Relaxed structures: WSe2 on HfNI

In the stack, the two sheets are strained by up to about 3% to share a cell.

The stack (Hf6I6N6Se8W4), relaxed in r2SCAN+rVV10:
30
Lattice="6.4984 0 0 -3.2492 5.6278 0 0 0 27.9562" pbc="T T F"
I 4.332 0 7.032
I 1.082 1.876 7.031
I 4.332 3.751 7.032
Hf 6.498 -0.001 9.211
Hf 3.248 1.875 9.21
Hf -0.001 3.752 9.211
N 2.165 0 9.597
N -1.083 1.875 9.597
N 2.165 3.751 9.597
N 3.249 1.876 11.319
N -0.001 3.751 11.321
N 3.248 5.627 11.321
Hf 2.166 0 11.707
Hf 5.414 1.875 11.707
Hf 2.166 3.751 11.707
I 4.327 0.002 13.89
I 1.088 1.874 13.885
I 4.331 3.75 13.892
Se 0.306 2.048 17.607
Se 3.56 2.045 17.597
Se -1.311 4.864 17.6
Se 1.939 4.857 17.602
W 0.311 0.17 19.291
W 3.562 0.171 19.289
W -1.317 2.986 19.29
W 1.936 2.983 19.29
Se 0.31 2.047 20.978
Se 3.56 2.046 20.978
Se -1.312 4.861 20.978
Se 1.936 4.86 20.978
